Relaxed structures from a DFT study of the reaction SiHCl3(g) → SiHCl2* + Cl* (dissociative adsorption; SiHCl2 goes to the Ge atom and Cl to the Si atom) at the two atoms of one dimer (bare Ge and bare Si) on otherwise H-covered Ge(001)-2×1

They can include metastable forms and reference structures, such as a clean host or a free molecule. Learned potentials proposed many of the starting structures, and made any amorphous part.

A slab (Cl3Ge111H47Si2), relaxed in r2SCAN+rVV10 with the first 64 atoms held:
163
Lattice="16.001 0 0 0 16.001 0 0 0 27.5" pbc="T T F"
H 2 0.829 6
H 6 0.829 6
H 10.001 0.829 6
H 14.001 0.829 6
H 2 3.171 6
H 6 3.171 6
H 10.001 3.171 6
H 14.001 3.171 6
H 2 4.829 6
H 6 4.829 6
H 10.001 4.829 6
H 14.001 4.829 6
H 2 7.171 6
H 6 7.171 6
H 10.001 7.171 6
H 14.001 7.171 6
H 2 8.83 6
H 6 8.83 6
H 10.001 8.83 6
H 14.001 8.83 6
H 2 11.172 6
H 6 11.172 6
H 10.001 11.172 6
H 14.001 11.172 6
H 2 12.83 6
H 6 12.83 6
H 10.001 12.83 6
H 14.001 12.83 6
H 2 15.172 6
H 6 15.172 6
H 10.001 15.172 6
H 14.001 15.172 6
Ge 2 2 7
Ge 6 2 7
Ge 10.001 2 7
Ge 14.001 2 7
Ge 2 6 7
Ge 6 6 7
Ge 10.001 6 7
Ge 14.001 6 7
Ge 2 10.001 7
Ge 6 10.001 7
Ge 10.001 10.001 7
Ge 14.001 10.001 7
Ge 2 14.001 7
Ge 6 14.001 7
Ge 10.001 14.001 7
Ge 14.001 14.001 7
Ge 0 2 8.414
Ge 4 2 8.414
Ge 8.001 2 8.414
Ge 12.001 2 8.414
Ge 0 6 8.414
Ge 4 6 8.414
Ge 8.001 6 8.414
Ge 12.001 6 8.414
Ge 0 10.001 8.414
Ge 4 10.001 8.414
Ge 8.001 10.001 8.414
Ge 12.001 10.001 8.414
Ge 0 14.001 8.414
Ge 4 14.001 8.414
Ge 8.001 14.001 8.414
Ge 12.001 14.001 8.414
Ge 4.029 0 9.821
Ge 7.968 0.001 9.822
Ge 12.03 0 9.824
Ge 15.967 0 9.825
Ge 4.037 4 9.822
Ge 7.971 4 9.821
Ge 12.038 4 9.82
Ge 15.971 4.001 9.823
Ge 4.032 8.001 9.821
Ge 7.957 8.001 9.819
Ge 12.027 8.001 9.823
Ge 15.971 8.001 9.822
Ge 4.037 12 9.823
Ge 7.976 11.999 9.825
Ge 12.039 12.001 9.822
Ge 15.971 12 9.825
Ge 1.999 0.001 11.149
Ge 2.003 3.998 11.145
Ge 10.008 3.992 11.142
Ge 2 8.002 11.149
Ge 9.989 8 11.143
Ge 2.003 12.001 11.147
Ge 9.999 0 11.151
Ge 10.014 12.001 11.151
Ge 5.996 0.002 11.316
Ge 13.996 0 11.326
Ge 6.005 4.005 11.322
Ge 14.002 4 11.324
Ge 5.992 8.001 11.323
Ge 13.998 8.004 11.317
Ge 6.007 11.997 11.322
Ge 14.002 12 11.328
Ge 1.999 2.001 12.513
Ge 9.996 2 12.514
Ge 2.003 5.998 12.507
Ge 9.953 6 12.503
Ge 1.999 10.003 12.513
Ge 9.962 9.991 12.522
Ge 2 14.001 12.511
Ge 9.996 14.001 12.513
Ge 6 2.001 12.777
Ge 13.997 2.003 12.791
Ge 6.019 6.001 12.785
Ge 14.004 6.011 12.78
Ge 6.019 10.001 12.786
Ge 14.005 9.992 12.792
Ge 5.999 14.004 12.774
Ge 13.997 13.999 12.792
Ge 0.118 2.001 14.075
Ge 3.883 2.001 14.069
Ge 8.111 2.01 14.071
Ge 11.875 2.012 14.078
Ge 0.125 6 14.075
Ge 3.895 5.994 14.053
Ge 11.877 6.002 14.074
Ge 8.114 6.096 14.112
Ge 8.111 9.907 14.116
Ge 0.124 10.002 14.088
Ge 3.896 10.007 14.053
Ge 11.89 10.005 14.111
Ge 0.12 14.001 14.074
Ge 3.884 14.002 14.067
Ge 8.109 13.997 14.068
Ge 11.873 13.997 14.077
Si 10.868 8.001 14.907
Ge 0.755 0 15.334
Ge 3.251 0.001 15.33
Ge 8.74 0.002 15.328
Ge 11.237 0.004 15.336
Ge 0.758 4 15.337
Ge 3.254 4.005 15.329
Ge 8.703 4.037 15.313
Ge 11.198 4.011 15.336
Ge 0.81 7.997 15.317
Ge 3.293 8.001 15.308
Ge 0.764 12.006 15.339
Ge 3.259 11.999 15.327
Ge 8.695 11.971 15.311
Ge 11.187 12.007 15.343
Ge 8.564 8.002 15.693
H 13.949 7.093 16.337
H 0.22 -0.001 16.776
H 3.787 0.001 16.772
H 8.207 -0.001 16.771
H 11.769 0.003 16.779
H 0.22 4.008 16.779
H 3.791 4.008 16.77
H 8.203 4.002 16.768
H 11.767 4.045 16.767
H 0.343 7.979 16.783
H 3.813 8 16.755
H 0.236 12.015 16.784
H 3.796 11.998 16.769
H 8.193 12.007 16.766
H 11.738 11.995 16.779
Cl 13.964 9.746 17.496
Si 13.626 7.746 17.611
Cl 11.633 7.468 17.971
Cl 14.688 6.926 19.128

A slab (Cl3Ge111H47Si2), relaxed in r2SCAN+rVV10 with the first 64 atoms held:
163
Lattice="16.001 0 0 0 16.001 0 0 0 27.5" pbc="T T F"
H 2 0.829 6
H 6 0.829 6
H 10.001 0.829 6
H 14.001 0.829 6
H 2 3.171 6
H 6 3.171 6
H 10.001 3.171 6
H 14.001 3.171 6
H 2 4.829 6
H 6 4.829 6
H 10.001 4.829 6
H 14.001 4.829 6
H 2 7.171 6
H 6 7.171 6
H 10.001 7.171 6
H 14.001 7.171 6
H 2 8.83 6
H 6 8.83 6
H 10.001 8.83 6
H 14.001 8.83 6
H 2 11.172 6
H 6 11.172 6
H 10.001 11.172 6
H 14.001 11.172 6
H 2 12.83 6
H 6 12.83 6
H 10.001 12.83 6
H 14.001 12.83 6
H 2 15.172 6
H 6 15.172 6
H 10.001 15.172 6
H 14.001 15.172 6
Ge 2 2 7
Ge 6 2 7
Ge 10.001 2 7
Ge 14.001 2 7
Ge 2 6 7
Ge 6 6 7
Ge 10.001 6 7
Ge 14.001 6 7
Ge 2 10.001 7
Ge 6 10.001 7
Ge 10.001 10.001 7
Ge 14.001 10.001 7
Ge 2 14.001 7
Ge 6 14.001 7
Ge 10.001 14.001 7
Ge 14.001 14.001 7
Ge 0 2 8.414
Ge 4 2 8.414
Ge 8.001 2 8.414
Ge 12.001 2 8.414
Ge 0 6 8.414
Ge 4 6 8.414
Ge 8.001 6 8.414
Ge 12.001 6 8.414
Ge 0 10.001 8.414
Ge 4 10.001 8.414
Ge 8.001 10.001 8.414
Ge 12.001 10.001 8.414
Ge 0 14.001 8.414
Ge 4 14.001 8.414
Ge 8.001 14.001 8.414
Ge 12.001 14.001 8.414
Ge 4.029 0.001 9.82
Ge 7.965 0.001 9.82
Ge 12.03 0 9.822
Ge 15.968 0.001 9.823
Ge 4.036 4.002 9.825
Ge 7.965 4 9.82
Ge 12.036 3.999 9.818
Ge 15.974 4 9.821
Ge 4.031 8.001 9.823
Ge 7.955 8.002 9.821
Ge 12.028 8.002 9.823
Ge 15.972 8.002 9.822
Ge 4.039 11.998 9.827
Ge 7.974 11.997 9.828
Ge 12.04 12 9.821
Ge 15.975 12 9.823
Ge 1.999 0.001 11.149
Ge 9.997 0 11.145
Ge 2.002 4.001 11.149
Ge 10.003 3.987 11.135
Ge 9.989 7.998 11.142
Ge 1.999 8.002 11.152
Ge 2.004 11.999 11.151
Ge 10.016 11.996 11.153
Ge 5.995 0.003 11.315
Ge 13.998 0.002 11.322
Ge 6.003 4.01 11.33
Ge 14.003 3.997 11.316
Ge 5.992 8.001 11.329
Ge 14 8.005 11.315
Ge 6.007 11.991 11.332
Ge 14.005 12.004 11.322
Ge 1.999 2.001 12.512
Ge 9.994 1.998 12.511
Ge 1.997 6 12.513
Ge 9.948 5.992 12.493
Ge 1.997 10.001 12.519
Ge 9.965 9.986 12.53
Ge 2.001 14.002 12.51
Ge 9.993 14.003 12.506
Ge 5.997 2.001 12.779
Ge 13.999 2.003 12.786
Ge 6.014 6.008 12.802
Ge 14.009 6.005 12.767
Ge 6.017 9.991 12.805
Ge 14.011 10 12.785
Ge 5.997 14.004 12.774
Ge 14.002 14.002 12.785
Ge 11.881 5.993 14.042
Ge 0.117 2.001 14.072
Ge 3.881 2.003 14.072
Ge 8.111 2.008 14.069
Ge 11.876 2.014 14.071
Ge 0.116 6.001 14.076
Ge 3.882 6.002 14.069
Ge 8.123 6.095 14.121
Ge 8.12 9.903 14.135
Ge 0.121 10.002 14.091
Ge 3.886 9.997 14.07
Ge 11.906 10.018 14.111
Ge 0.12 14.004 14.071
Ge 3.884 14.003 14.068
Ge 8.109 14.001 14.064
Ge 11.874 14.01 14.061
Si 10.906 7.998 14.886
Ge 0.753 0.002 15.334
Ge 3.249 0.001 15.331
Ge 8.742 0.002 15.327
Ge 11.238 0.008 15.332
Ge 0.75 4 15.334
Ge 3.246 4.004 15.332
Ge 8.708 4.031 15.314
Ge 11.201 4.014 15.325
Ge 0.756 7.995 15.341
Ge 3.249 7.999 15.334
Ge 0.765 12.01 15.335
Ge 3.258 12.001 15.328
Ge 8.697 11.979 15.31
Ge 11.187 12.028 15.328
Ge 8.612 7.993 15.707
H 0.216 -0.001 16.775
H 3.784 0.001 16.774
H 11.775 -0.001 16.774
H 0.212 4 16.776
H 3.779 4.003 16.775
H 8.213 3.996 16.77
H 11.774 4.049 16.753
H 0.227 7.976 16.784
H 3.783 7.998 16.776
H 0.248 12.03 16.784
H 3.789 12.006 16.771
H 8.204 12.022 16.769
H 11.735 12.043 16.765
H 8.211 15.999 16.771
Cl 12.511 7.205 17.642
Cl 14.025 10.143 17.603
H 11.177 9.744 17.827
Si 12.418 9.131 18.316
Cl 12.447 9.126 20.341

A slab (Cl3Ge111H47Si2), relaxed in r2SCAN+rVV10 with the first 64 atoms held:
163
Lattice="16.001 0 0 0 16.001 0 0 0 27.5" pbc="T T F"
H 2 0.829 6
H 6 0.829 6
H 10.001 0.829 6
H 14.001 0.829 6
H 2 3.171 6
H 6 3.171 6
H 10.001 3.171 6
H 14.001 3.171 6
H 2 4.829 6
H 6 4.829 6
H 10.001 4.829 6
H 14.001 4.829 6
H 2 7.171 6
H 6 7.171 6
H 10.001 7.171 6
H 14.001 7.171 6
H 2 8.83 6
H 6 8.83 6
H 10.001 8.83 6
H 14.001 8.83 6
H 2 11.172 6
H 6 11.172 6
H 10.001 11.172 6
H 14.001 11.172 6
H 2 12.83 6
H 6 12.83 6
H 10.001 12.83 6
H 14.001 12.83 6
H 2 15.172 6
H 6 15.172 6
H 10.001 15.172 6
H 14.001 15.172 6
Ge 2 2 7
Ge 6 2 7
Ge 10.001 2 7
Ge 14.001 2 7
Ge 2 6 7
Ge 6 6 7
Ge 10.001 6 7
Ge 14.001 6 7
Ge 2 10.001 7
Ge 6 10.001 7
Ge 10.001 10.001 7
Ge 14.001 10.001 7
Ge 2 14.001 7
Ge 6 14.001 7
Ge 10.001 14.001 7
Ge 14.001 14.001 7
Ge 0 2 8.414
Ge 4 2 8.414
Ge 8.001 2 8.414
Ge 12.001 2 8.414
Ge 0 6 8.414
Ge 4 6 8.414
Ge 8.001 6 8.414
Ge 12.001 6 8.414
Ge 0 10.001 8.414
Ge 4 10.001 8.414
Ge 8.001 10.001 8.414
Ge 12.001 10.001 8.414
Ge 0 14.001 8.414
Ge 4 14.001 8.414
Ge 8.001 14.001 8.414
Ge 12.001 14.001 8.414
Ge 4.03 0 9.821
Ge 7.968 0 9.823
Ge 12.029 0 9.824
Ge 15.968 0 9.824
Ge 4.037 4.002 9.826
Ge 7.969 4.001 9.823
Ge 12.037 3.999 9.818
Ge 15.974 4 9.822
Ge 4.032 8.001 9.823
Ge 7.955 8.001 9.82
Ge 12.026 8.001 9.821
Ge 15.973 8.001 9.82
Ge 4.038 11.999 9.826
Ge 7.969 11.999 9.824
Ge 12.037 12.002 9.819
Ge 15.974 12.001 9.822
Ge 1.999 0 11.149
Ge 2.003 4.001 11.149
Ge 10.008 3.993 11.141
Ge 2 8.001 11.15
Ge 9.989 8.002 11.141
Ge 2.004 12 11.149
Ge 10.008 12.007 11.144
Ge 9.999 0 11.152
Ge 5.997 0 11.32
Ge 13.997 0 11.323
Ge 6.004 4.009 11.331
Ge 14.003 3.996 11.317
Ge 5.992 8.001 11.33
Ge 13.999 8.001 11.31
Ge 6.006 11.991 11.333
Ge 14.003 12.005 11.318
Ge 2 2 12.512
Ge 9.996 2.001 12.515
Ge 1.999 6.001 12.513
Ge 9.959 6 12.502
Ge 1.999 10.001 12.513
Ge 9.958 10 12.509
Ge 2 14.001 12.512
Ge 9.996 14.001 12.514
Ge 5.999 2 12.781
Ge 13.999 2.002 12.787
Ge 6.014 6.009 12.802
Ge 14.008 6.004 12.768
Ge 6.017 9.992 12.807
Ge 14.007 9.997 12.771
Ge 6 14.001 12.782
Ge 13.999 14 12.786
Ge 0.118 2 14.072
Ge 3.882 2.001 14.072
Ge 8.112 2.006 14.073
Ge 11.878 2.008 14.076
Ge 0.116 6 14.074
Ge 3.882 6.003 14.071
Ge 11.888 5.991 14.061
Ge 8.125 6.093 14.116
Ge 8.127 9.908 14.129
Ge 0.116 10.002 14.074
Ge 3.883 9.998 14.072
Ge 11.89 10.012 14.07
Ge 0.118 14.002 14.071
Ge 3.882 14 14.072
Ge 8.114 13.993 14.074
Ge 11.878 13.994 14.073
Si 10.919 8 14.904
Ge 0.752 0 15.333
Ge 3.247 0 15.332
Ge 8.746 0 15.331
Ge 11.242 0 15.335
Ge 0.751 3.999 15.334
Ge 3.247 4.003 15.332
Ge 8.71 4.032 15.314
Ge 11.204 4.008 15.334
Ge 0.747 8.001 15.334
Ge 3.243 8 15.335
Ge 0.751 12.003 15.334
Ge 3.247 11.998 15.333
Ge 8.714 11.972 15.323
Ge 11.209 12 15.338
Ge 8.603 7.993 15.695
H 0.215 -0.001 16.775
H 3.781 0.001 16.776
H 8.216 -0.001 16.775
H 11.776 -0.001 16.778
H 0.213 3.999 16.776
H 3.779 4.002 16.776
H 8.212 4.004 16.771
H 11.767 4.045 16.766
H 0.205 8 16.775
H 3.772 8.001 16.78
H 0.214 12.003 16.776
H 3.779 12.002 16.776
H 8.212 12.011 16.778
H 11.785 11.977 16.764
Cl 12.47 7.959 17.517
H 9.958 7.029 18.578
Cl 10.116 9.913 18.791
Si 10.942 8.068 18.889
Cl 11.734 7.761 20.729
